Relaxed structures from a DFT study of interstitial H in amorphous Ga-Zn oxide (Ga:Zn = 5:1)

They can include metastable forms and reference structures, such as a clean host or a free molecule. Learned potentials proposed many of the starting structures, and made any amorphous part.

A periodic cell (Ga60HO102Zn12, charge -1), relaxed in r2SCAN:
175
Lattice="12.8622 0 0 0 12.8622 0 0 0 12.8622" pbc="T T T"
Zn 6.292 4.701 0.021
Ga 4.967 7.675 0.019
Ga 4.402 1.588 0.09
O 2.66 2.176 0.101
O 10.546 1.048 0.23
O 12.267 6.607 0.179
O 9.595 8.283 0.151
O 2.087 5.708 0.422
O 7.788 1.155 0.498
O 6.656 8.307 0.49
Ga 2.493 9.885 0.543
O 4.91 5.915 0.598
O 8.015 5.546 0.729
Ga 8.187 7.328 0.942
O 1.076 8.721 0.855
Ga 9.895 9.94 0.983
O 0.442 0.332 1.063
O 3.82 8.675 1.071
O 5.714 11.1 1.15
O 2.806 11.553 1.236
O 0.403 3.858 1.45
O 10.582 4.726 1.454
Ga 3.478 5.489 1.609
Ga 11.579 0.668 1.689
Ga 12.31 5.45 1.666
Ga 6.681 9.693 1.82
O 8.361 10.502 1.844
O 4.548 1.018 1.881
Ga 7.497 1.796 2.187
O 11.018 9.325 2.321
O 6.191 3.108 2.436
O 3.281 3.797 2.43
Zn 12.753 8.398 2.366
Zn 4.471 11.966 2.374
O 10.811 12.088 2.437
Ga 1.612 12.477 2.373
Ga 1.488 3.194 2.736
O 8.412 7.828 2.689
Ga 10.332 3.484 2.792
Ga 4.543 2.515 2.945
O 8.556 3.177 2.928
O 0.623 10.999 2.875
O 11.399 1.993 2.998
O 0.123 6.534 3.013
Zn 4.067 8.288 3.003
O 1.717 1.46 3.228
O 6.022 5.935 3.158
O 3.325 6.423 3.222
Zn 9.004 11.838 3.157
O 7.657 0.348 3.308
O 5.904 8.868 3.262
Ga 7.175 4.452 3.516
Ga 11.732 10.844 3.577
Ga 9.569 8.759 3.87
Ga 6.97 7.431 4.047
O 2.641 12.083 3.986
O 5.343 11.65 4.126
O 1.075 4.23 4.253
O 10.805 4.408 4.319
O 12.816 9.216 4.292
O 3.284 9.506 4.27
Ga 1.954 5.883 4.395
Ga 1.613 10.26 4.365
O 10.016 10.53 4.354
O 8.141 5.723 4.505
Ga 4.86 5.62 4.649
Ga 2.733 0.877 4.722
O 4.231 1.927 4.696
O 10.663 7.449 4.674
Ga 6.749 12.566 4.793
Zn 11.364 1.272 4.863
O 5.889 4.04 4.901
O 12.176 12.326 4.975
Ga 9.833 5.842 5.054
O 8.116 8.538 5.084
Ga 12.482 7.574 5.163
Ga 4.612 10.379 5.242
Ga 12.376 4.236 5.278
O 1.496 7.343 5.342
O 5.499 7.116 5.456
O 9.696 0.739 5.628
O 3.31 5.169 5.596
O 7.848 11.484 5.762
O 6.56 1.074 6.049
Ga 5.55 2.64 5.99
Zn 9.928 11.704 6.005
O 12.352 2.598 6.086
O 12.33 5.823 6.119
O 1.373 10.623 6.227
O 1.74 0.89 6.26
Ga 0.544 12.298 6.311
O 5.768 9.556 6.453
Ga 7.644 9.719 6.45
Ga 8.345 1.334 6.696
O 3.948 11.424 6.706
O 8.003 3.119 6.776
H 7.277 6.774 6.799
O 9.892 5.591 6.9
O 12.543 8.083 7.097
O 3.251 8.585 7.111
Ga 0.918 2.274 7.2
Ga 1.608 7.697 7.206
Ga 5.09 7.862 7.155
O 10.815 10.473 7.15
Ga 3.331 4.89 7.433
O 4.726 3.263 7.502
O 7.069 7.307 7.578
Ga 9.071 4.174 7.717
Ga 11.358 6.656 7.657
Ga 2.668 10.28 7.653
O 2.03 3.606 7.844
Zn 12.531 10.077 7.759
O 0.121 12.108 8.042
O 4.576 6.099 8.14
Ga 9.46 9.647 8.064
O 1.93 6.213 8.21
Ga 5.051 11.635 8.193
O 8.763 0.513 8.314
O 10.02 7.815 8.444
O 1.262 9.376 8.735
O 4.823 0.445 8.848
O 0.657 1.762 8.949
O 10.168 3.223 8.867
Ga 8.371 7.127 8.942
O 6.635 11 8.861
Ga 4.955 2.267 9.048
O 8.3 5.258 9.056
O 5.131 8.488 9.096
O 12.036 5.785 9.152
O 3.598 10.853 9.228
Ga 9.802 1.519 9.432
Ga 0.133 0 9.714
Ga 1.851 2.985 9.681
Ga 0.924 6.002 9.724
O 9.504 10.646 9.683
Zn 8.082 12.062 9.675
O 6.577 2.676 9.841
Ga 4.911 6.732 9.846
Ga 6.576 9.462 9.9
O 3.475 2.317 10.147
Zn 10.817 4.681 10.131
Ga 7.115 4.42 10.154
Zn 3.483 0.159 10.304
O 11.31 0.796 10.276
O 7.732 8.165 10.268
Ga 3.829 9.458 10.508
O 12.548 11.088 10.45
O 1.467 4.505 10.636
Ga 0.681 9.417 10.559
O 5.891 5.56 10.809
O 1.649 0.019 10.895
O 1.093 7.468 10.868
Ga 10.844 10.542 10.899
O 8.746 1.17 10.953
O 4.058 7.66 11.244
O 11.692 8.874 11.17
O 5.421 10.068 11.284
O 9.943 6.057 11.356
O 2.293 9.865 11.522
O 7.593 11.835 11.636
Ga 7.269 2.125 11.714
O 10.69 3.619 11.718
O 7.987 3.863 11.724
Ga 11.407 1.983 11.754
O 0.316 2.325 11.81
O 4.715 0.106 11.876
Ga 10.912 7.44 12
Ga 5.894 11.594 12.265
Ga 1.376 0.969 12.436
O 5.699 2.802 12.518
Zn 1.427 3.881 12.55
O 10.171 11.22 12.513
Ga 9.019 12.819 12.456
Ga 9.468 4.741 12.642
Ga 1.174 7.178 12.691

A periodic cell (Ga60HO102Zn12, charge -1), relaxed in HSE06:
175
Lattice="12.8622 0 0 0 12.8622 0 0 0 12.8622" pbc="T T T"
Ga 4.968 7.679 0.033
Ga 4.4 1.597 0.089
O 2.661 2.183 0.09
O 9.602 8.288 0.148
O 10.562 1.037 0.229
O 12.266 6.613 0.179
O 2.104 5.717 0.411
O 7.807 1.171 0.512
O 6.661 8.309 0.481
Ga 2.496 9.877 0.548
O 4.915 5.926 0.612
O 8.022 5.566 0.694
O 1.086 8.711 0.846
Ga 8.195 7.337 0.935
Ga 9.884 9.944 0.979
O 0.451 0.336 1.079
O 3.825 8.679 1.08
O 5.724 11.101 1.135
O 2.803 11.532 1.261
O 10.572 4.71 1.437
O 0.406 3.906 1.47
Ga 3.48 5.49 1.61
Ga 11.583 0.664 1.693
Ga 12.271 5.473 1.677
Ga 6.675 9.689 1.806
O 8.354 10.488 1.848
O 4.528 1.016 1.875
Ga 7.504 1.784 2.204
Zn 12.737 8.425 2.335
O 11.009 9.347 2.315
O 3.287 3.796 2.425
Zn 4.484 11.962 2.364
Ga 1.613 12.47 2.384
O 6.195 3.07 2.5
O 10.811 12.097 2.451
Ga 1.494 3.209 2.729
O 8.425 7.817 2.685
Ga 10.331 3.481 2.783
Ga 4.53 2.5 2.942
O 8.56 3.171 2.929
O 0.617 11.004 2.889
O 11.391 1.99 2.995
O -0.001 6.577 3.028
Zn 4.059 8.283 3.023
O 1.721 1.48 3.225
O 6.033 5.903 3.184
O 3.322 6.415 3.217
O 5.908 8.842 3.233
Zn 9.004 11.821 3.154
O 7.657 0.334 3.315
Ga 7.192 4.426 3.546
Ga 11.728 10.844 3.579
Ga 9.566 8.755 3.877
Ga 6.979 7.427 4.029
O 2.617 12.1 4.005
O 5.329 11.657 4.14
O 1.092 4.249 4.247
O 10.813 4.412 4.3
O 12.829 9.201 4.279
O 3.278 9.523 4.275
Ga 2.047 5.833 4.449
Ga 1.6 10.259 4.372
O 10.021 10.52 4.355
O 8.154 5.72 4.501
Ga 2.714 0.894 4.723
O 4.219 1.936 4.7
Ga 4.927 5.594 4.696
O 10.648 7.456 4.696
Ga 6.749 12.56 4.798
Zn 11.36 1.265 4.867
O 5.94 4.03 4.957
O 12.18 12.324 4.988
Ga 9.841 5.839 5.051
Ga 12.5 7.513 5.064
O 8.101 8.543 5.068
Ga 12.381 4.237 5.255
O 1.514 7.301 5.317
Ga 4.588 10.399 5.26
O 5.499 7.123 5.46
O 9.697 0.73 5.645
O 3.37 5.13 5.617
O 7.843 11.473 5.755
Ga 5.54 2.617 5.997
Zn 9.923 11.692 6.005
O 6.564 1.068 6.051
O 12.366 2.61 6.075
O 12.332 5.819 6.09
O 1.364 10.622 6.234
O 1.728 0.901 6.261
Ga 0.548 12.302 6.322
O 5.753 9.555 6.443
Ga 7.629 9.713 6.443
Ga 8.349 1.327 6.706
O 3.928 11.409 6.733
O 8.028 3.106 6.788
H 7.259 6.789 6.776
O 9.912 5.579 6.891
O 12.567 8.067 7.054
O 3.229 8.572 7.114
Ga 0.912 2.279 7.206
Ga 1.598 7.665 7.168
Ga 5.08 7.87 7.154
O 10.806 10.485 7.176
O 4.734 3.246 7.514
Ga 3.353 4.872 7.459
Ga 11.372 6.665 7.627
O 7.063 7.305 7.564
Ga 9.086 4.174 7.712
Zn 12.537 10.052 7.709
Ga 2.647 10.258 7.671
O 2.043 3.598 7.842
O 0.129 12.112 8.05
Ga 9.458 9.641 8.068
O 4.575 6.097 8.153
O 1.933 6.202 8.197
Ga 5.023 11.63 8.217
O 8.758 0.525 8.333
O 10.019 7.807 8.418
O 1.24 9.389 8.746
O 4.797 0.441 8.859
O 10.173 3.228 8.866
Ga 8.372 7.122 8.911
O 6.617 11 8.854
O 0.657 1.774 8.951
O 8.285 5.256 9.032
Ga 4.956 2.257 9.061
O 12.047 5.798 9.127
O 5.125 8.483 9.089
O 3.587 10.829 9.235
Ga 9.799 1.533 9.441
Ga 0.125 0.002 9.716
Ga 1.853 2.992 9.676
Ga 0.927 6.011 9.712
O 9.501 10.631 9.693
Zn 8.081 12.048 9.659
Ga 4.926 6.739 9.849
O 6.567 2.673 9.857
Ga 6.569 9.457 9.878
O 3.473 2.331 10.147
Ga 7.117 4.414 10.136
Zn 10.839 4.687 10.12
O 7.718 8.153 10.232
Zn 3.467 0.183 10.326
O 11.313 0.817 10.272
Ga 3.833 9.46 10.524
O 12.543 11.104 10.478
O 1.45 4.507 10.623
Ga 0.678 9.433 10.56
O 5.887 5.544 10.795
O 1.631 0.044 10.904
O 1.09 7.467 10.865
Ga 10.843 10.549 10.905
O 8.765 1.208 10.973
O 4.085 7.669 11.248
O 11.696 8.885 11.172
O 9.969 6.064 11.347
O 5.433 10.079 11.269
O 2.296 9.859 11.53
O 7.582 11.887 11.62
Ga 7.282 2.14 11.731
O 10.678 3.62 11.703
O 7.983 3.878 11.711
Ga 11.396 1.99 11.756
O 0.298 2.338 11.848
O 4.706 0.108 11.887
Ga 10.918 7.45 11.996
Ga 5.897 11.602 12.252
Ga 1.363 0.986 12.448
O 5.712 2.801 12.542
O 10.147 11.222 12.511
Ga 9.021 12.838 12.45
Zn 1.417 3.897 12.551
Ga 9.469 4.753 12.62
Ga 1.171 7.172 12.683
Zn 6.291 4.728 12.844

A periodic cell (Ga60O102Zn12), relaxed in r2SCAN:
174
Lattice="12.8622 0 0 0 12.8622 0 0 0 12.8622" pbc="T T T"
Ga 4.953 7.631 0.038
Ga 4.445 1.601 0.077
O 2.7 2.178 0.111
O 9.58 8.314 0.076
O 12.254 6.638 0.171
O 10.572 1.104 0.264
O 2.088 5.71 0.432
O 6.669 8.268 0.414
O 7.783 1.161 0.517
O 4.902 5.878 0.6
Ga 2.533 9.87 0.567
O 8.03 5.52 0.678
O 1.073 8.74 0.816
Ga 8.208 7.299 0.874
Ga 9.835 9.914 1.01
O 0.476 0.321 1.069
O 3.835 8.646 1.1
O 5.727 11.038 1.086
O 2.834 11.526 1.298
O 10.568 4.694 1.433
O 0.397 3.879 1.462
Ga 3.479 5.454 1.625
Ga 11.611 0.656 1.704
Ga 12.267 5.463 1.661
Ga 6.665 9.627 1.782
O 4.576 0.996 1.857
O 8.331 10.451 1.91
Ga 7.495 1.715 2.231
Zn 12.739 8.451 2.304
O 10.976 9.315 2.331
Zn 4.543 11.957 2.305
O 3.28 3.757 2.441
Ga 1.626 12.446 2.409
O 6.196 3.021 2.497
O 10.817 12.122 2.513
O 8.475 7.743 2.616
Ga 1.484 3.151 2.715
Ga 10.345 3.439 2.768
O 8.579 3.087 2.941
O 0.588 10.991 2.878
O 11.438 1.971 3.037
Ga 4.524 2.46 2.956
O 12.836 6.589 3.015
Zn 4.065 8.237 3.066
O 1.75 1.421 3.235
O 6.017 5.823 3.172
O 3.322 6.386 3.216
O 5.928 8.744 3.196
Zn 9.025 11.806 3.193
O 7.646 0.266 3.365
Ga 7.2 4.345 3.531
Ga 11.718 10.868 3.635
Ga 9.628 8.724 3.795
Ga 7.03 7.315 3.943
O 5.313 11.661 4.107
O 2.591 12.033 4.098
O 1.1 4.185 4.246
O 3.188 9.484 4.245
O 10.817 4.392 4.278
O 12.786 9.169 4.28
O 8.165 5.67 4.428
Ga 1.519 10.224 4.388
O 10.017 10.495 4.4
Ga 2.094 5.748 4.457
O 4.222 1.876 4.717
Ga 4.981 5.547 4.742
O 10.657 7.421 4.684
Ga 2.703 0.848 4.779
Zn 11.295 1.162 4.874
O 8.14 8.492 4.941
Ga 6.761 12.459 4.853
O 5.97 3.963 4.965
Ga 9.835 5.814 5.018
Ga 12.524 7.414 4.954
O 12.178 12.264 5.03
Ga 12.371 4.161 5.232
Ga 4.333 10.562 5.205
O 1.542 7.252 5.264
O 5.524 7.102 5.47
O 9.649 0.529 5.644
O 3.406 5.078 5.631
O 7.768 11.278 5.872
Ga 5.553 2.544 5.993
O 6.571 0.973 6.104
O 12.311 2.551 6.09
O 12.388 5.758 6.062
Zn 9.81 11.501 6.139
Ga 7.301 9.505 6.159
O 1.702 0.874 6.313
O 5.486 9.638 6.327
O 1.284 10.576 6.274
Ga 0.52 12.284 6.392
Ga 8.376 1.289 6.705
O 8.091 3.07 6.657
O 3.787 11.525 6.745
O 9.923 5.575 6.864
O 12.617 8.029 7.041
Ga 1.62 7.598 7.102
Ga 5.082 7.893 7.121
Ga 0.889 2.29 7.209
O 3.198 8.564 7.177
O 10.497 10.18 7.33
O 7.177 8.094 7.434
O 4.745 3.218 7.497
Ga 3.399 4.829 7.474
Ga 11.465 6.578 7.579
Zn 12.418 9.972 7.632
Ga 9.021 4.193 7.658
Ga 2.595 10.253 7.722
O 2.046 3.582 7.852
O 4.665 6.068 8.145
Ga 5.046 11.641 8.134
O 12.749 12.073 8.068
O 2.011 6.19 8.204
O 8.78 0.559 8.357
O 10.13 7.657 8.443
Ga 8.334 7.177 8.501
O 6.714 11.026 8.683
O 8.019 5.376 8.765
O 1.157 9.515 8.783
Ga 9.749 9.452 8.834
O 4.897 0.426 8.883
O 10.04 3.324 8.931
O 0.654 1.756 8.952
Ga 4.986 2.256 9.055
O 12.133 5.725 9.09
O 5.18 8.444 9.108
O 3.662 10.805 9.217
Ga 9.809 1.581 9.473
Ga 0.142 0.018 9.722
Ga 1.869 2.963 9.697
Ga 0.989 6.008 9.717
Ga 6.62 9.491 9.709
Zn 8.075 12.121 9.681
O 6.589 2.742 9.824
O 8.22 8.627 9.785
Ga 4.874 6.713 9.859
O 9.728 10.95 9.873
Ga 7.129 4.495 10.101
Zn 10.888 4.721 10.12
O 3.512 2.329 10.15
Zn 3.543 0.167 10.314
O 11.322 0.849 10.301
Ga 3.899 9.464 10.535
O 1.525 4.51 10.637
Ga 0.727 9.484 10.592
O 12.692 11.217 10.711
O 6.003 5.696 10.845
O 1.718 0.088 10.86
O 1.083 7.49 10.864
O 8.759 1.216 10.987
O 11.661 8.95 11.093
Ga 11.004 10.747 11.145
O 5.553 10.07 11.177
O 9.966 6.081 11.317
O 4.051 7.661 11.253
O 2.371 9.886 11.545
O 8.051 3.903 11.619
O 7.652 11.853 11.622
Ga 7.295 2.183 11.696
O 10.768 3.66 11.709
Ga 11.455 2.017 11.784
O 0.368 2.332 11.822
O 4.775 0.106 11.879
Ga 10.929 7.48 11.948
Ga 5.956 11.58 12.221
Ga 1.42 0.963 12.442
Ga 9.028 0.016 12.489
O 5.738 2.835 12.514
Zn 1.446 3.893 12.556
Ga 9.503 4.746 12.6
Ga 1.178 7.173 12.683
O 10.194 11.304 12.698
Zn 6.315 4.727 12.855
